Relaxed crystal structures

Ba2ZnPuO6 (Fm-3m), relaxed in r2SCAN:
{"group": "Fm-3m", "cell": {"a": 8.32}, "sites": [["Ba", "8c", 0.25, 0.25, 0.25], ["Zn", "4a", 0, 0, 0], ["Pu", "4b", 0.5, 0.5, 0.5], ["O", "24e", 0.254, 0, 0]]}

Ba2NiMoO6 (Fm-3m), relaxed in r2SCAN:
{"group": "Fm-3m", "cell": {"a": 8.05}, "sites": [["Ba", "8c", 0.25, 0.25, 0.25], ["Ni", "4a", 0, 0, 0], ["Mo", "4b", 0.5, 0.5, 0.5], ["O", "24e", 0.2605, 0, 0]]}

Ba2AgNbO6 (Fm-3m), relaxed in r2SCAN:
{"group": "Fm-3m", "cell": {"a": 8.284}, "sites": [["Ba", "8c", 0.25, 0.25, 0.25], ["Ag", "4a", 0, 0, 0], ["Nb", "4b", 0.5, 0.5, 0.5], ["O", "24e", 0.2612, 0, 0]]}

Ba2CaOsO6 (Fm-3m), relaxed in r2SCAN:
{"group": "Fm-3m", "cell": {"a": 8.365}, "sites": [["Ba", "8c", 0.25, 0.25, 0.25], ["Ca", "4a", 0, 0, 0], ["Os", "4b", 0.5, 0.5, 0.5], ["O", "24e", 0.2705, 0, 0]]}

Ba2TaMoO6 (P4/mmm), relaxed in r2SCAN:
{"group": "P4/mmm", "cell": {"a": 4.086, "c": 8.193}, "sites": [["Ba", "2h", 0.5, 0.5, 0.2647], ["Ta", "1a", 0, 0, 0], ["Mo", "1b", 0, 0, 0.5], ["O", "2f", 0, 0.5, 0], ["O", "2e", 0, 0.5, 0.5], ["O", "2g", 0, 0, 0.2399]]}

Ba2TaMoO6 (P-6m2), relaxed in r2SCAN:
{"group": "P-6m2", "cell": {"a": 5.896, "c": 9.752}, "sites": [["Ba", "2g", 0, 0, 0.2811], ["Ba", "1c", "1/3", "2/3", 0], ["Ba", "1f", "2/3", "1/3", 0.5], ["Mo", "2h", "1/3", "2/3", 0.3722], ["Ta", "2i", "2/3", "1/3", 0.1448], ["O", "3k", 0.1709, 0.8291, 0.5], ["O", "3j", 0.813, 0.187, 0], ["O", "6n", 0.5041, 0.4959, 0.2476]]}
